Relaxed structures from a DFT study of an O vacancy holding one H in amorphous In-Ga-Zn oxide (In:Ga:Zn = 1:4:1)

They can include metastable forms and reference structures, such as a clean host or a free molecule. Learned potentials proposed many of the starting structures, and made any amorphous part.

A periodic cell (Ga48HIn12O101Zn12, charge -1), relaxed in HSE06:
174
Lattice="12.9534 0 0 0 12.9534 0 0 0 12.9534" pbc="T T T"
Zn 0.377 0.311 0.025
O 12.206 5.392 0.08
O 6.703 0.801 0.182
Ga 6.474 4.614 0.207
O 3.684 12.257 0.177
O 1.626 8.962 0.287
Ga 0.147 10.037 0.348
O 8.702 9.014 0.421
O 9.728 6.43 0.625
O 2.784 3.368 0.723
O 8.166 3.897 0.835
Ga 3.078 5.268 0.87
O 6.993 6.415 1.145
Zn 10.421 8.189 1.209
Zn 7.333 9.962 1.444
Ga 9.582 12.498 1.575
O 1.246 0.198 1.716
O 5.77 3.58 1.676
O 10.591 3.559 1.699
Zn 5.394 7.178 1.827
In 7.338 2.199 1.879
In 12.495 4.566 1.936
Zn 2.665 8.57 1.934
O 11.366 0.008 2.033
O 9.198 1.28 2.045
O 3.569 6.733 1.988
In 2.852 11.887 2.016
O 0.484 10.64 2.111
In 2.007 2.18 2.292
O 12.901 2.54 2.276
O 1.544 5.068 2.326
O 8.246 11.488 2.33
Ga 11.066 1.898 2.444
In 9.22 5.183 2.366
O 3.662 10.128 2.476
O 6.309 8.819 2.806
O 11.12 8.736 2.866
Ga 12.781 12.224 2.945
O 3.531 0.664 3.078
O 1.373 7.92 3.208
O 11.276 5.599 3.294
O 6.624 0.851 3.44
Zn 5.955 4.486 3.372
O 8.831 7.103 3.485
Ga 1.898 6.248 3.673
In 12.904 9.277 3.74
O 7.915 3.971 3.768
Ga 7.128 7.551 3.945
Zn 4.904 9.833 3.933
Ga 7.681 12.304 3.88
Ga 4.958 1.371 3.999
O 5.769 6.309 4.055
Ga 9.977 8.373 4.233
O 11.264 1.883 4.291
O 1.892 2.733 4.335
O 4.79 3.169 4.252
O 11.917 11.178 4.361
O 0.825 12.926 4.366
Zn 0.204 1.867 4.793
O 3.215 5.495 4.793
O 6.601 11.137 4.835
Ga 11.847 6.056 4.941
O 9.23 9.874 4.948
O 9.168 12.677 4.902
Ga 3.238 3.664 5.102
O 3.982 8.415 5.143
O 0.72 6.181 5.231
O 3.719 11.126 5.246
Zn 2.661 12.851 5.151
O 11.28 7.772 5.446
Ga 10.182 1.167 5.533
Ga 4.473 6.682 5.479
O 1.104 9.835 5.465
Ga 7.998 3.762 5.609
O 4.474 0.826 5.737
O 7.274 8.117 5.695
Ga 0.158 11.442 5.838
Ga 10.155 11.293 5.906
Ga 2.864 9.637 5.996
Ga 7.586 9.918 6.042
O 11.362 4.884 6.244
O 9.207 2.48 6.339
O 8.457 5.392 6.328
In 5.296 11.909 6.45
O 6.661 2.961 6.652
O 10.923 0.028 6.784
O 12.82 2.045 6.76
O 11.683 10.61 6.832
O 1.481 12.429 6.752
O 3.524 3.164 6.861
O 5.389 5.992 6.923
Ga 1.281 6.234 7.017
Ga 5.102 2.084 7.134
O 5.981 10.064 7.114
O 8.779 10.801 7.215
Ga 12.289 3.698 7.328
In 7.221 6.765 7.334
In 11.663 8.717 7.415
O 2.996 6.617 7.453
O 6.446 0.423 7.559
O 0.986 4.493 7.578
In 9.991 5.578 7.737
Ga 0.787 0.759 7.825
O 2.886 9.551 7.844
In 8.008 1.741 7.919
O 0.178 7.37 7.997
O 10.13 7.627 8.209
Ga 2.306 3.401 8.289
O 4.247 12.124 8.29
Ga 4.474 5.551 8.518
Ga 10.994 0.122 8.733
O 11.174 4.203 8.705
O 7.287 8.341 8.73
O 9.121 0.159 8.858
Zn 3.218 7.944 8.917
Ga 6.168 9.777 8.901
O 12.803 12.572 8.924
O 1.534 1.921 8.995
O 4.937 1.863 9.001
O 8.325 5.964 9.05
Ga 8.584 11.34 8.974
Ga 3.295 10.82 9.085
Ga 5.583 0.041 9.292
O 5.808 4.458 9.323
O 8.49 3.168 9.375
O 3.308 4.402 9.369
O 6.829 11.401 9.534
Ga 8.899 7.953 9.607
O 12.425 9.554 9.604
O 11.332 1.744 9.652
O 4.677 6.931 9.757
Ga 0.164 7.876 9.826
Ga 10.25 3.188 9.967
O 4.684 9.804 10.048
O 9.137 9.863 10.011
Ga 7.452 4.609 10.109
H 7.091 0.755 10.287
Ga 4.734 3.22 10.342
O 1.902 8.068 10.337
Ga 12.872 11.249 10.267
O 2.104 11.452 10.294
O 10.934 11.935 10.431
Zn 0.164 2.019 10.66
O 12.385 6.496 10.79
O 4.764 12.801 10.98
O 1.088 3.656 11.249
O 9.53 7.412 11.265
O 10.175 4.385 11.359
Ga 2.938 12.648 11.436
O 6.507 3.218 11.498
Ga 5.385 6.695 11.462
Ga 7.402 1.621 11.58
O 7.163 5.696 11.622
O 6.655 8.147 11.647
Ga 10.543 0.348 11.656
O 9.253 1.721 11.739
O 1.879 1.134 11.785
Ga 2.768 2.867 11.83
Ga 0.551 5.306 11.75
Ga 5.384 9.466 11.796
Ga 10.763 6.072 11.93
In 9.919 10.091 11.881
Ga 2.439 7.865 12.052
O 0.208 11.454 12.126
O 11.961 1.342 12.219
O 4.215 8.149 12.373
O 2.055 6.103 12.465
O 4.742 5.38 12.681
Ga 8.076 7.246 12.675
Ga 5.495 12.451 12.682
O 9.744 12 12.786
Zn 9.796 3.261 12.905
O 11.522 9.222 12.871
O 6.088 10.723 12.924

A periodic cell (Ga48HIn12O101Zn12, charge +1), relaxed in r2SCAN:
174
Lattice="12.9534 0 0 0 12.9534 0 0 0 12.9534" pbc="T T T"
O 6.791 0.414 0.009
O 12.2 5.206 0.044
Ga 8.207 7.282 0.036
O 3.713 12.033 0.049
O 4.683 5.434 0.144
O 11.647 9.092 0.09
O 1.758 9.015 0.348
Ga 0.24 10.037 0.357
O 8.8 8.991 0.669
O 9.904 6.448 0.793
O 2.643 3.424 0.942
Ga 2.867 5.353 1.101
O 7.307 6.316 1.391
O 1.263 0.216 1.52
Zn 10.588 8.153 1.483
Zn 7.334 9.962 1.547
In 7.208 1.766 1.588
Ga 9.688 12.414 1.578
O 5.858 3.345 1.707
O 10.24 3.651 1.669
Zn 5.464 6.73 1.744
O 9.214 1.247 1.779
In 2.881 11.907 1.919
In 12.371 4.604 1.975
Zn 2.852 8.607 1.992
O 11.383 0.038 2.108
O 12.722 2.577 2.087
O 3.597 6.774 2.13
O 0.581 10.743 2.079
Ga 10.941 1.965 2.403
In 1.831 2.083 2.449
O 1.374 5.303 2.368
O 8.305 11.5 2.361
O 3.748 10.211 2.505
In 9.199 5.386 2.554
O 6.328 8.882 2.834
O 3.568 0.739 2.884
Ga 12.914 12.383 2.927
O 11.214 8.829 3.115
Zn 6.028 4.395 3.333
O 1.521 8.072 3.301
O 6.604 0.805 3.401
O 11.245 5.618 3.403
O 8.9 7.285 3.572
O 7.947 4.14 3.765
Ga 1.834 6.362 3.788
In 0.117 9.429 3.752
Ga 4.93 1.426 3.882
Ga 7.145 7.633 3.913
Zn 4.961 9.859 3.949
Ga 7.693 12.301 3.907
O 5.859 6.279 3.996
O 1.038 0.48 4.064
O 4.694 3.22 4.167
O 11.201 1.984 4.262
O 1.675 3.096 4.304
Ga 10.014 8.47 4.447
O 12.287 11.341 4.406
O 3.197 5.606 4.833
Zn 0.118 2.053 4.887
O 6.607 11.153 4.861
Ga 3.172 3.77 5.044
O 9.136 12.751 4.961
Ga 11.803 6.026 5.077
O 9.261 10.003 5.11
Zn 2.606 12.835 5.075
O 4.069 8.453 5.168
O 0.675 6.249 5.323
O 3.643 11.133 5.293
Ga 4.584 6.708 5.351
Ga 10.127 1.282 5.525
O 4.392 0.84 5.611
Ga 7.997 3.936 5.578
O 11.092 7.644 5.71
O 7.27 8.202 5.689
O 1.088 9.669 5.716
Ga 2.913 9.587 6.072
Ga 7.601 9.987 6.131
Ga 0.166 11.267 6.058
Ga 10.053 11.428 6.124
O 9.178 2.633 6.296
O 11.337 4.801 6.34
O 6.542 3.063 6.431
O 8.438 5.503 6.42
In 5.27 11.953 6.41
O 1.403 12.472 6.661
O 10.863 0.119 6.811
O 12.777 2.063 6.824
O 3.476 3.234 6.793
O 5.381 6.08 6.893
O 11.604 10.627 6.897
Ga 5.021 2.086 6.957
Ga 1.254 6.199 7.104
O 6.035 10.152 7.172
In 7.183 6.921 7.356
O 8.797 10.899 7.441
O 6.408 0.547 7.456
Ga 12.21 3.671 7.547
In 11.655 8.721 7.522
O 2.95 6.514 7.643
O 0.937 4.467 7.703
Ga 0.763 0.753 7.822
In 7.834 2.035 7.797
In 10.017 5.689 7.786
O 2.986 9.481 7.925
O 0.149 7.324 8.064
Ga 2.296 3.364 8.255
O 4.382 12.07 8.316
Ga 4.447 5.519 8.437
O 10.166 7.676 8.44
Ga 11.021 0.267 8.678
O 9.01 0.549 8.754
O 4.667 1.76 8.805
O 7.309 8.44 8.806
O 11.177 4.398 8.904
O 1.587 1.86 8.992
O 5.914 4.28 8.976
Zn 3.291 7.887 9.025
Ga 6.334 9.972 8.952
O 12.804 12.55 8.988
O 8.278 6.108 9.112
Ga 3.498 10.745 9.127
Ga 5.704 0.135 9.267
O 8.518 3.314 9.306
Ga 8.834 11.352 9.258
O 11.457 1.938 9.379
O 3.367 4.269 9.403
O 12.488 9.545 9.586
O 7.019 11.573 9.634
H 8.938 0.89 9.67
O 4.703 6.755 9.821
Ga 8.85 7.922 9.769
Ga 4.793 3.163 9.944
Ga 7.454 4.702 9.922
Ga 0.189 7.832 9.866
Ga 10.242 3.206 10.039
O 4.863 9.752 10.102
O 10.449 12.037 10.08
Ga 0.288 11.134 10.151
O 2.196 11.414 10.237
O 9.088 9.761 10.267
O 1.919 8.1 10.391
Zn 0.231 2.021 10.54
O 12.393 6.499 10.873
O 4.802 12.71 10.884
O 1.185 3.637 11.251
Ga 7.324 1.494 11.378
O 9.333 1.605 11.377
O 9.489 7.331 11.443
Ga 3.022 12.651 11.382
O 10.003 4.381 11.456
O 6.62 5.083 11.499
Ga 10.523 0.208 11.61
Ga 5.321 6.487 11.567
O 4.503 2.96 11.745
O 1.996 1.148 11.757
Ga 0.574 5.281 11.76
O 6.746 7.794 11.822
Ga 5.527 9.212 11.806
O 12.03 1.168 11.92
Ga 10.771 6.005 12.022
O 0.135 11.37 12.004
Ga 2.651 2.865 12.145
Ga 2.449 7.855 12.105
In 9.991 9.854 12.072
O 4.252 8.004 12.34
O 2.045 6.093 12.515
Ga 5.527 12.161 12.53
O 7.488 2.917 12.682
Zn 0.392 0.242 12.835
O 9.943 11.856 12.798
Zn 9.458 3.199 12.891
Ga 5.847 3.955 12.886
O 6.202 10.496 12.887

A periodic cell (Ga48HIn12O101Zn12, charge +1), relaxed in HSE06:
174
Lattice="12.9534 0 0 0 12.9534 0 0 0 12.9534" pbc="T T T"
Ga 8.204 7.282 0.042
O 3.722 12.041 0.04
O 12.206 5.24 0.069
O 4.683 5.428 0.144
O 11.628 9.111 0.077
O 1.735 8.995 0.341
Ga 0.232 10.033 0.346
O 8.795 8.994 0.661
O 9.898 6.452 0.804
O 2.638 3.425 0.944
Ga 2.857 5.355 1.104
O 7.305 6.334 1.401
O 1.27 0.214 1.52
Zn 10.594 8.162 1.477
In 7.201 1.747 1.565
Zn 7.34 9.977 1.552
Ga 9.697 12.437 1.579
O 5.889 3.346 1.698
O 10.239 3.658 1.682
Zn 5.453 6.722 1.728
O 9.213 1.265 1.76
In 2.913 11.947 1.91
In 12.374 4.608 1.982
Zn 2.822 8.617 1.992
O 11.378 0.057 2.133
O 12.723 2.591 2.111
O 3.587 6.782 2.113
O 0.546 10.742 2.06
Ga 10.941 1.98 2.418
In 1.83 2.083 2.444
O 1.372 5.302 2.375
O 8.316 11.522 2.362
O 3.699 10.234 2.525
In 9.215 5.397 2.569
O 3.587 0.769 2.851
O 6.34 8.915 2.859
Ga 12.92 12.383 2.919
O 11.226 8.807 3.124
Zn 6.056 4.389 3.336
O 1.503 8.066 3.305
O 6.608 0.806 3.385
O 11.253 5.612 3.41
O 8.898 7.289 3.581
In 0.12 9.441 3.736
O 7.966 4.171 3.789
Ga 1.827 6.363 3.793
Ga 4.938 1.429 3.876
Ga 7.143 7.641 3.911
Zn 4.939 9.856 3.943
Ga 7.703 12.313 3.911
O 5.856 6.291 3.99
O 1.059 0.468 4.055
O 4.714 3.221 4.17
O 11.198 1.984 4.273
O 1.697 3.078 4.297
Ga 10.016 8.474 4.449
O 12.307 11.338 4.397
O 3.197 5.607 4.827
Zn 0.128 2.04 4.877
O 6.626 11.178 4.879
Ga 3.186 3.77 5.03
O 9.146 12.75 4.968
Ga 11.8 6.039 5.079
O 9.267 10.005 5.112
Zn 2.611 12.833 5.108
O 4.065 8.453 5.172
O 0.672 6.245 5.327
Ga 4.585 6.711 5.344
O 3.661 11.14 5.317
Ga 10.133 1.275 5.537
O 4.41 0.838 5.601
Ga 8.005 3.935 5.594
O 11.087 7.649 5.715
O 7.282 8.203 5.691
O 1.11 9.681 5.696
Ga 2.923 9.594 6.079
Ga 7.607 9.989 6.123
Ga 0.169 11.255 6.051
Ga 10.054 11.422 6.132
O 9.169 2.617 6.3
O 11.329 4.823 6.343
O 6.55 3.066 6.449
O 8.432 5.498 6.445
In 5.29 11.957 6.417
O 1.378 12.48 6.661
O 10.865 0.107 6.819
O 12.759 2.066 6.819
O 3.47 3.219 6.776
O 5.372 6.116 6.904
O 11.609 10.602 6.876
Ga 5.025 2.086 6.953
Ga 1.243 6.196 7.108
O 6.053 10.158 7.172
In 7.183 6.929 7.353
O 8.812 10.883 7.448
O 6.414 0.555 7.458
Ga 12.201 3.679 7.527
In 11.644 8.712 7.528
O 2.935 6.506 7.648
O 0.926 4.464 7.693
Ga 0.734 0.756 7.824
In 7.835 2.035 7.806
In 10.008 5.686 7.794
O 3.002 9.486 7.929
O 0.144 7.328 8.064
Ga 2.289 3.359 8.231
O 4.41 12.065 8.317
Ga 4.438 5.528 8.441
O 10.176 7.659 8.455
Ga 11.011 0.265 8.685
O 9.014 0.557 8.749
O 4.669 1.76 8.795
O 7.322 8.436 8.807
O 11.145 4.368 8.879
Ga 6.346 9.968 8.948
O 1.568 1.868 8.977
O 5.893 4.29 8.977
Zn 3.266 7.881 9.025
O 12.795 12.544 8.989
O 8.268 6.104 9.106
Ga 3.522 10.747 9.126
Ga 5.721 0.143 9.267
O 8.497 3.31 9.322
Ga 8.843 11.329 9.262
O 11.446 1.923 9.402
O 3.356 4.261 9.38
O 12.504 9.541 9.577
O 7.037 11.562 9.63
H 8.937 0.883 9.665
O 4.681 6.75 9.832
Ga 8.855 7.908 9.776
Ga 4.776 3.163 9.931
Ga 7.433 4.706 9.911
Ga 0.177 7.823 9.867
Ga 10.227 3.193 10.04
O 4.881 9.756 10.101
Ga 0.304 11.127 10.139
O 10.433 12.038 10.081
O 2.211 11.419 10.223
O 9.108 9.745 10.281
O 1.903 8.083 10.397
Zn 0.223 2.029 10.545
O 12.387 6.488 10.874
O 4.806 12.7 10.874
O 1.175 3.637 11.272
Ga 7.325 1.488 11.361
O 9.325 1.592 11.367
O 9.464 7.289 11.448
Ga 3.032 12.652 11.371
O 10.048 4.349 11.473
O 6.609 5.077 11.492
Ga 10.525 0.213 11.604
Ga 5.315 6.482 11.568
O 4.49 2.97 11.732
O 2.011 1.146 11.754
Ga 0.565 5.281 11.772
O 6.732 7.786 11.835
Ga 5.523 9.203 11.803
O 12.034 1.153 11.928
Ga 10.763 5.993 12.035
O 0.16 11.357 11.989
Ga 2.646 2.866 12.15
Ga 2.444 7.845 12.105
In 9.971 9.88 12.091
O 4.243 8.004 12.331
O 2.041 6.086 12.517
Ga 5.532 12.153 12.512
O 7.48 2.905 12.666
Zn 0.411 0.224 12.819
O 9.958 11.868 12.806
O 6.787 0.408 12.95
Zn 9.449 3.189 12.901
Ga 5.843 3.948 12.877
O 6.19 10.49 12.884

A periodic cell (Ga48HIn12O101Zn12, charge +1), relaxed in r2SCAN:
174
Lattice="12.9534 0 0 0 12.9534 0 0 0 12.9534" pbc="T T T"
O 11.561 9.197 0.009
O 3.671 12.169 0.017
O 12.168 5.308 0.082
O 1.657 8.938 0.336
Ga 6.455 4.638 0.365
Ga 0.198 10.042 0.366
O 8.742 9.04 0.548
O 9.777 6.457 0.752
O 2.622 3.373 0.898
Ga 2.99 5.303 1.013
O 7.132 6.26 1.209
Zn 10.485 8.226 1.351
O 1.262 0.192 1.529
Zn 7.301 10.001 1.457
Ga 9.652 12.451 1.609
In 7.248 1.925 1.68
O 10.356 3.659 1.714
O 5.95 3.558 1.831
O 9.208 1.27 1.922
Zn 5.461 7.061 1.906
Zn 2.773 8.588 1.946
In 2.873 11.872 1.884
In 12.486 4.598 1.967
O 11.392 0.021 2.079
O 12.771 2.565 2.116
O 3.608 6.766 2.067
O 0.604 10.707 2.098
O 1.482 5.268 2.344
O 8.256 11.496 2.335
Ga 10.987 1.948 2.425
O 3.787 10.161 2.386
In 1.86 2.046 2.459
In 9.36 5.341 2.638
O 6.329 8.782 2.765
O 3.575 0.698 2.899
Ga 12.915 12.353 2.924
O 11.196 8.836 2.987
O 1.538 8.054 3.335
O 6.601 0.805 3.392
O 11.362 5.625 3.407
Zn 6.087 4.421 3.539
O 8.913 7.253 3.531
Ga 1.923 6.336 3.764
In 0.077 9.384 3.754
Ga 4.933 1.385 3.902
O 8.047 4.131 3.87
Zn 4.904 9.821 3.906
Ga 7.663 12.284 3.892
O 5.868 6.312 4.032
Ga 7.186 7.617 3.964
O 1.02 0.471 4.053
O 11.221 1.973 4.275
O 1.734 3.06 4.32
O 4.77 3.17 4.277
Ga 10.05 8.482 4.363
O 12.252 11.32 4.385
O 3.277 5.569 4.812
O 6.557 11.091 4.796
Zn 0.143 2.052 4.878
O 9.114 12.731 4.933
O 9.217 9.967 5.017
Zn 2.586 12.814 5.048
Ga 3.21 3.743 5.089
Ga 11.909 6.061 5.08
O 4.046 8.419 5.157
O 3.588 11.079 5.199
O 0.781 6.213 5.334
Ga 4.598 6.695 5.438
Ga 10.174 1.222 5.53
O 4.41 0.792 5.625
O 11.233 7.729 5.583
Ga 8.103 3.833 5.699
O 7.278 8.143 5.719
O 1.02 9.657 5.718
Ga 2.85 9.554 6.03
Ga 7.54 9.938 6.084
Ga 0.105 11.282 6.055
Ga 10 11.384 6.077
O 9.27 2.533 6.414
O 11.428 4.867 6.365
O 8.53 5.454 6.445
In 5.209 11.872 6.351
O 6.687 2.929 6.564
O 1.386 12.468 6.604
O 10.841 0.048 6.806
O 12.755 2.054 6.801
O 3.542 3.205 6.828
Ga 5.095 2.062 6.934
O 5.425 6.004 6.93
O 11.542 10.593 6.857
Ga 1.314 6.153 7.132
O 5.927 10.062 7.11
O 8.669 10.84 7.318
In 7.239 6.825 7.378
O 6.437 0.367 7.462
Ga 12.295 3.679 7.521
In 11.729 8.703 7.476
O 1.037 4.418 7.732
O 3.017 6.444 7.663
Ga 0.752 0.75 7.785
In 10.089 5.656 7.845
In 7.984 1.74 7.91
O 2.9 9.409 7.877
O 0.178 7.282 8.068
O 4.153 12.003 8.192
Ga 2.397 3.306 8.336
O 10.165 7.706 8.334
Ga 4.5 5.45 8.519
Ga 10.967 0.134 8.735
O 4.772 1.715 8.764
O 7.273 8.406 8.783
O 12.779 12.498 8.822
O 9.072 0.203 8.932
O 11.245 4.303 8.9
Ga 6.142 9.83 8.898
O 1.573 1.825 8.99
Zn 3.296 7.859 9.018
O 6.015 4.351 9.1
O 8.375 6.115 9.113
Ga 3.26 10.712 9.09
Ga 8.555 11.384 9.091
Ga 5.483 12.911 9.124
O 8.565 3.277 9.259
O 11.406 1.804 9.472
O 3.532 4.123 9.483
O 12.436 9.535 9.57
O 6.769 11.472 9.575
Ga 8.886 8.011 9.686
O 4.713 6.766 9.827
Ga 0.181 7.862 9.862
Ga 5.087 3.019 10.008
Ga 10.25 3.145 10.041
Ga 7.595 4.714 9.985
O 4.682 9.723 10.067
O 9.063 9.899 10.132
Ga 12.876 11.234 10.225
O 2.042 11.426 10.233
O 1.917 8.065 10.376
O 10.92 11.94 10.385
Zn 0.138 1.977 10.548
O 4.711 12.782 10.822
O 12.357 6.536 10.864
O 1.042 3.665 11.199
Ga 2.895 12.649 11.335
O 10.036 4.434 11.391
O 9.493 7.425 11.372
O 9.293 1.744 11.486
Ga 7.335 1.938 11.49
Ga 5.348 6.546 11.548
Ga 10.482 0.322 11.629
O 6.936 5.375 11.569
O 1.788 1.108 11.716
O 4.212 2.675 11.652
Ga 0.52 5.325 11.763
O 6.68 7.964 11.787
Ga 5.415 9.331 11.806
Ga 10.739 6.069 11.992
In 9.966 10.063 11.955
O 11.913 1.356 12.117
Ga 2.399 2.826 12.119
Ga 2.432 7.828 12.093
O 0.162 11.419 12.091
H 4.743 2.334 12.386
O 4.219 8.05 12.379
O 2.057 6.05 12.482
Ga 5.481 12.34 12.484
Ga 8.157 7.323 12.839
O 6.134 10.654 12.843
O 9.762 11.99 12.801
Zn 0.257 0.278 12.908
O 6.572 0.773 12.936
O 7.705 3.214 12.94
Zn 9.704 3.243 12.898
O 4.718 5.343 12.915

A periodic cell (Ga48HIn12O101Zn12, charge +1), relaxed in HSE06:
174
Lattice="12.9534 0 0 0 12.9534 0 0 0 12.9534" pbc="T T T"
O 4.709 5.363 0.007
O 11.549 9.218 0.009
O 12.183 5.329 0.111
O 1.647 8.938 0.333
Ga 6.442 4.615 0.35
Ga 0.196 10.046 0.355
O 8.747 9.046 0.549
O 9.788 6.463 0.78
O 2.615 3.388 0.903
Ga 2.979 5.324 1.028
O 7.13 6.248 1.172
Zn 10.501 8.237 1.363
O 1.278 0.196 1.53
Zn 7.31 10.013 1.462
In 7.239 1.895 1.643
Ga 9.667 12.469 1.616
O 10.358 3.662 1.731
O 5.998 3.548 1.839
O 9.206 1.283 1.909
Zn 5.459 7.05 1.884
In 2.918 11.927 1.873
In 12.494 4.601 1.981
Zn 2.757 8.612 1.952
O 11.392 0.043 2.108
O 3.599 6.793 2.069
O 0.57 10.716 2.078
O 12.774 2.579 2.154
O 8.27 11.514 2.338
Ga 10.986 1.96 2.448
O 1.479 5.278 2.357
O 3.753 10.2 2.412
In 1.865 2.057 2.454
In 9.389 5.344 2.664
O 3.608 0.751 2.842
O 6.332 8.785 2.76
Ga 12.929 12.363 2.918
O 11.212 8.806 3.019
O 1.519 8.061 3.334
O 6.606 0.806 3.377
O 11.373 5.612 3.425
Zn 6.127 4.414 3.542
O 8.911 7.255 3.536
In 0.087 9.412 3.735
Ga 1.906 6.352 3.772
Ga 4.944 1.402 3.889
O 8.077 4.165 3.903
Zn 4.904 9.83 3.901
Ga 7.674 12.296 3.894
O 1.056 0.466 4.045
O 5.873 6.317 4.018
Ga 7.186 7.623 3.959
O 11.217 1.968 4.293
O 1.752 3.054 4.311
O 4.786 3.181 4.284
Ga 10.049 8.475 4.381
O 12.276 11.329 4.378
O 3.267 5.585 4.811
O 6.573 11.105 4.799
Zn 0.153 2.045 4.868
O 9.117 12.729 4.947
O 9.225 9.97 5.021
Ga 3.218 3.758 5.07
Ga 11.895 6.066 5.098
O 4.053 8.431 5.15
Zn 2.59 12.813 5.092
O 3.61 11.094 5.225
O 0.765 6.221 5.342
Ga 4.602 6.707 5.409
Ga 10.178 1.213 5.548
O 4.429 0.795 5.608
O 11.187 7.707 5.624
Ga 8.113 3.83 5.719
O 7.292 8.147 5.713
O 1.05 9.675 5.687
Ga 2.867 9.564 6.031
Ga 0.114 11.267 6.049
Ga 7.553 9.943 6.079
Ga 10.005 11.379 6.089
O 9.26 2.514 6.429
O 11.405 4.877 6.378
In 5.233 11.881 6.353
O 8.511 5.446 6.481
O 6.69 2.916 6.56
O 1.361 12.476 6.614
O 10.845 0.034 6.816
O 12.741 2.061 6.795
O 3.526 3.206 6.807
O 11.553 10.566 6.834
Ga 5.087 2.075 6.914
O 5.404 6.061 6.931
Ga 1.286 6.158 7.14
O 5.95 10.073 7.103
O 8.69 10.816 7.332
In 7.229 6.839 7.374
O 6.448 0.366 7.469
Ga 12.267 3.679 7.516
In 11.688 8.696 7.503
O 1.006 4.421 7.725
O 2.984 6.436 7.677
Ga 0.72 0.755 7.788
In 7.976 1.737 7.923
In 10.068 5.657 7.862
O 2.917 9.409 7.874
O 0.161 7.296 8.073
O 4.183 11.987 8.19
Ga 2.371 3.312 8.304
O 10.16 7.686 8.382
Ga 4.477 5.465 8.506
Ga 10.958 0.143 8.746
O 4.749 1.705 8.73
O 7.274 8.407 8.785
O 12.767 12.501 8.832
O 9.069 0.194 8.923
O 11.208 4.291 8.89
Ga 6.152 9.839 8.887
O 1.549 1.839 8.974
O 5.978 4.333 9.039
Zn 3.267 7.851 9.023
O 8.34 6.109 9.114
Ga 3.279 10.708 9.084
Ga 8.565 11.374 9.1
Ga 5.496 12.917 9.119
O 8.544 3.265 9.282
O 11.398 1.809 9.48
O 3.502 4.125 9.453
O 12.426 9.528 9.573
O 6.781 11.47 9.572
Ga 8.865 7.994 9.714
O 4.686 6.752 9.837
Ga 7.538 4.7 9.943
Ga 0.165 7.855 9.871
Ga 5.035 3.025 9.953
Ga 10.236 3.142 10.057
O 4.703 9.726 10.062
O 9.061 9.889 10.159
Ga 12.863 11.227 10.214
O 2.06 11.428 10.215
O 1.897 8.065 10.385
O 10.91 11.939 10.385
Zn 0.145 1.998 10.553
O 4.722 12.798 10.814
O 12.357 6.529 10.881
O 1.057 3.669 11.229
Ga 2.91 12.638 11.319
O 10.085 4.409 11.424
O 9.468 7.38 11.389
O 9.311 1.732 11.488
Ga 7.352 1.913 11.456
O 6.842 5.294 11.526
Ga 10.506 0.323 11.632
O 4.246 2.72 11.638
Ga 5.328 6.527 11.554
O 1.838 1.114 11.719
Ga 0.522 5.326 11.784
O 6.678 7.928 11.793
Ga 5.429 9.305 11.789
Ga 10.741 6.056 12.017
In 9.954 10.081 11.974
O 11.949 1.333 12.107
Ga 2.428 2.833 12.128
Ga 2.428 7.833 12.095
O 0.178 11.409 12.069
H 4.772 2.191 12.251
O 4.215 8.052 12.362
O 2.054 6.061 12.492
Ga 5.494 12.313 12.459
O 6.141 10.633 12.824
O 9.793 11.998 12.815
Zn 0.306 0.263 12.882
O 6.563 0.754 12.917
O 7.691 3.188 12.912
Zn 9.682 3.237 12.917
Ga 8.166 7.329 12.863
O 3.688 12.143 12.948
